Relaxed structures: Pm-3n Nb3Ge(110) on Pm-3m YZn(110)

1 cell of Nb3Ge(110) on 2 of YZn(110), with [001] along [1-10]; the film is strained by −2.1% and −2.1% in the plane and +1.8% along its normal. The learned potential PET-MAD placed the film on the substrate, for up to three pairs of terminations. DFT then relaxed up to 6 Å on each side of the interface, with the rest of the substrate held and the rest of the film rigid, and the same atoms of each slab alone.

The interface (8 Ge, 24 Nb, 10 Y and 10 Zn atoms), relaxed in r2SCAN+rVV10:
52
Lattice="0 5.0246 0 -7.1059 0 0 0 0 40.32" pbc="T T F"
Y -3.556 5.019 7.406
Y -0.003 5.019 7.406
Zn -5.332 2.506 7.46
Zn -1.779 2.506 7.46
Y -7.102 2.509 9.901
Y -3.549 2.509 9.901
Zn -5.326 5.024 9.851
Zn -1.773 5.024 9.851
Y -3.553 0 12.392
Y 0 0 12.392
Zn -5.329 2.512 12.392
Zn -1.776 2.512 12.392
Zn -5.479 0.006 14.825
Zn -1.705 0.006 14.78
Y -3.64 2.517 14.852
Y -0.093 2.518 15.19
Y -3.572 0.006 17.118
Y -6.956 0.006 17.583
Zn -5.081 2.519 17.611
Zn -2.395 2.519 18.206
Nb -7.05 2.518 19.486
Nb -2.031 0.008 19.57
Nb -4.503 1.253 20.209
Nb -4.502 3.783 20.21
Nb -0.087 0.006 21.091
Nb -1.822 2.52 21.153
Ge -2.765 0.007 22.197
Ge -6.259 2.519 22.16
Nb -5.422 0.006 23.047
Nb -3.601 2.519 23.051
Nb -0.955 1.266 23.963
Nb -0.955 3.772 23.963
Nb -3.614 0.007 24.852
Nb -5.406 2.518 24.857
Ge -6.287 0.006 25.791
Ge -2.735 2.519 25.79
Nb -1.854 0.008 26.727
Nb -0.064 2.518 26.728
Nb -4.51 1.266 27.638
Nb -4.511 3.779 27.639
Nb -0.061 0.009 28.56
Nb -1.854 2.522 28.563
Ge -2.718 0.009 29.466
Ge -6.305 2.521 29.465
Nb -5.31 0.009 30.406
Nb -3.712 2.521 30.409
Nb -0.955 1.269 31.317
Nb -0.959 3.781 31.316
Nb -3.502 0.011 32.325
Nb -5.514 2.526 32.326
Ge -6.244 0.014 32.94
Ge -2.781 2.523 32.942

The strained slab of Pm-3n Nb3Ge(110) alone (8 Ge and 24 Nb atoms), relaxed in r2SCAN+rVV10:
32
Lattice="0 5.0246 0 -7.1059 0 0 0 0 26.88" pbc="T T F"
Nb -2.118 0.005 6.709
Nb -6.996 2.517 6.709
Nb -4.559 1.258 7.63
Nb -4.556 3.771 7.629
Nb -0.135 0.002 8.263
Nb -1.873 2.515 8.263
Ge -2.764 0.003 9.391
Ge -6.35 2.515 9.392
Nb -5.446 0.003 10.3
Nb -3.668 2.515 10.3
Nb -1.004 1.259 11.17
Nb -1.004 3.771 11.171
Nb -3.661 0.002 12.089
Nb -5.453 2.514 12.095
Ge -6.334 0.002 13.028
Ge -2.782 2.515 13.028
Nb -1.901 0.004 13.964
Nb -0.111 2.514 13.965
Nb -4.556 1.262 14.876
Nb -4.558 3.775 14.876
Nb -0.108 0.005 15.798
Nb -1.9 2.517 15.801
Ge -2.765 0.005 16.704
Ge -6.352 2.517 16.703
Nb -5.356 0.005 17.644
Nb -3.758 2.517 17.647
Nb -1.002 1.264 18.554
Nb -1.005 3.776 18.554
Nb -3.549 0.006 19.563
Nb -5.56 2.522 19.564
Ge -6.291 0.009 20.177
Ge -2.827 2.518 20.18

The interface (8 Ge, 24 Nb, 10 Y and 10 Zn atoms), relaxed in r2SCAN+rVV10:
52
Lattice="0 5.0246 0 -7.1059 0 0 0 0 40.32" pbc="T T F"
Zn -5.332 2.506 7.312
Zn -1.779 2.506 7.312
Y -3.556 5.019 7.257
Y -0.003 5.019 7.257
Zn -5.326 5.024 9.703
Zn -1.773 5.024 9.703
Y -7.102 2.509 9.753
Y -3.549 2.509 9.753
Y -3.553 0 12.244
Y 0 0 12.244
Zn -5.329 2.512 12.244
Zn -1.776 2.512 12.244
Zn -5.231 0.001 14.705
Y -0.001 2.513 14.695
Y -3.664 2.513 14.855
Zn -1.881 5.019 14.873
Zn -1.853 2.556 16.998
Y -6.888 0.012 17.14
Y -3.499 0.021 17.623
Zn -5.138 2.53 17.647
Ge -0.35 2.508 18.87
Nb -3.073 2.527 19.589
Nb -1.069 5.021 19.688
Nb -5.613 1.246 20.405
Nb -5.617 3.789 20.403
Nb -2.956 0.004 21.242
Nb -1.255 2.514 21.413
Ge -0.275 0.005 22.338
Ge -3.889 2.517 22.323
Nb -4.723 0.005 23.215
Nb -6.518 2.518 23.24
Nb -2.085 1.253 24.127
Nb -2.086 3.78 24.124
Nb -6.546 0.004 25.04
Nb -4.755 2.517 25.034
Ge -3.875 0.005 25.973
Ge -0.321 2.516 25.973
Nb -1.205 0.004 26.91
Nb -2.994 2.518 26.909
Nb -5.65 1.262 27.803
Nb -5.652 3.776 27.804
Nb -2.981 0.005 28.739
Nb -1.178 2.52 28.759
Ge -0.333 0.008 29.599
Ge -3.879 2.519 29.613
Nb -4.839 0.007 30.556
Nb -6.481 2.521 30.709
Nb -2.124 1.256 31.446
Nb -2.114 3.79 31.449
Nb -6.613 0.014 32.338
Nb -4.549 2.521 32.417
Ge -3.953 0.009 33.106

The strained slab of Pm-3n Nb3Ge(110) alone (8 Ge and 24 Nb atoms), relaxed in r2SCAN+rVV10:
32
Lattice="0 5.0246 0 -7.1059 0 0 0 0 28" pbc="T T F"
Ge -0.251 2.518 6.81
Nb -0.849 0.005 7.544
Nb -2.932 2.519 7.637
Nb -5.572 1.266 8.532
Nb -5.573 3.768 8.532
Nb -2.871 0.004 9.227
Nb -1.182 2.516 9.383
Ge -0.249 0.005 10.326
Ge -3.8 2.517 10.345
Nb -4.662 0.005 11.257
Nb -6.456 2.517 11.271
Nb -2.023 1.256 12.137
Nb -2.023 3.777 12.137
Nb -6.476 0.003 13.066
Nb -4.684 2.516 13.061
Ge -3.805 0.004 13.999
Ge -0.251 2.515 14
Nb -1.134 0.003 14.936
Nb -2.924 2.518 14.936
Nb -5.579 1.262 15.83
Nb -5.581 3.775 15.83
Nb -2.91 0.004 16.765
Nb -1.108 2.519 16.786
Ge -0.263 0.007 17.626
Ge -3.808 2.518 17.639
Nb -4.769 0.006 18.583
Nb -6.411 2.52 18.735
Nb -2.053 1.255 19.472
Nb -2.043 3.789 19.475
Nb -6.542 0.013 20.365
Nb -4.478 2.52 20.443
Ge -3.882 0.008 21.133

The interface (8 Ge, 24 Nb, 10 Y and 10 Zn atoms), relaxed in r2SCAN+rVV10:
52
Lattice="0 5.0246 0 -7.1059 0 0 0 0 40.32" pbc="T T F"
Y -3.556 5.019 7.401
Y -0.003 5.019 7.401
Zn -5.332 2.506 7.456
Zn -1.779 2.506 7.456
Zn -5.326 5.024 9.847
Zn -1.773 5.024 9.847
Y -7.102 2.509 9.897
Y -3.549 2.509 9.897
Y -3.553 0 12.388
Y 0 0 12.388
Zn -5.329 2.512 12.388
Zn -1.776 2.512 12.388
Y 0 2.518 14.824
Zn -5.248 0.023 14.869
Zn -1.859 5.012 14.87
Y -3.553 2.518 14.991
Y -0.004 0.014 17.28
Zn -1.722 2.483 17.405
Zn -5.389 2.572 17.405
Y -3.557 0.014 17.7
Ge -5.456 1.194 19.539
Ge -1.658 3.865 19.54
Nb -1.067 1.338 20.092
Nb -6.046 3.722 20.091
Nb -3.558 2.53 21.113
Nb -3.557 0.018 21.204
Nb -6.308 1.249 22.043
Nb -0.805 3.812 22.044
Ge -1.788 1.287 22.983
Ge -5.326 3.775 22.984
Nb -4.426 1.276 23.881
Nb -2.689 3.786 23.881
Nb -0.005 0.02 24.803
Nb -0.004 2.532 24.803
Nb -2.661 1.272 25.712
Nb -4.453 3.784 25.718
Ge -5.334 1.272 26.652
Ge -1.782 3.785 26.651
Nb -0.901 1.274 27.588
Nb -6.217 3.784 27.588
Nb -3.557 0.018 28.486
Nb -3.558 2.531 28.486
Nb -6.198 1.274 29.431
Nb -0.916 3.786 29.436
Ge -1.784 1.273 30.255
Ge -5.334 3.786 30.253
Nb -4.393 1.276 31.359
Nb -2.723 3.786 31.361
Nb -0.005 0.025 32.064
Nb -0.003 2.534 32.067
Nb -2.528 1.272 32.982
Nb -4.586 3.788 32.981

The strained slab of Pm-3n Nb3Ge(110) alone (8 Ge and 24 Nb atoms), relaxed in r2SCAN+rVV10:
32
Lattice="0 5.0246 0 -7.1059 0 0 0 0 26.88" pbc="T T F"
Ge -5.466 1.282 6.723
Ge -1.66 3.794 6.723
Nb -1.009 1.282 7.332
Nb -6.117 3.794 7.33
Nb -3.563 0.025 8.266
Nb -3.564 2.537 8.266
Nb -6.327 1.281 9.259
Nb -0.799 3.793 9.26
Ge -1.805 1.281 10.186
Ge -5.321 3.793 10.187
Nb -4.438 1.281 11.073
Nb -2.688 3.793 11.071
Nb -0.01 0.025 12.003
Nb -0.009 2.537 12.003
Nb -2.667 1.278 12.912
Nb -4.458 3.79 12.918
Ge -5.339 1.277 13.851
Ge -1.787 3.79 13.851
Nb -0.906 1.28 14.787
Nb -6.223 3.789 14.788
Nb -3.562 0.024 15.685
Nb -3.564 2.536 15.686
Nb -6.203 1.279 16.631
Nb -0.922 3.791 16.635
Ge -1.79 1.278 17.455
Ge -5.339 3.792 17.452
Nb -4.399 1.281 18.558
Nb -2.729 3.792 18.561
Nb -0.011 0.03 19.264
Nb -0.009 2.54 19.267
Nb -2.534 1.277 20.182
Nb -4.591 3.794 20.18
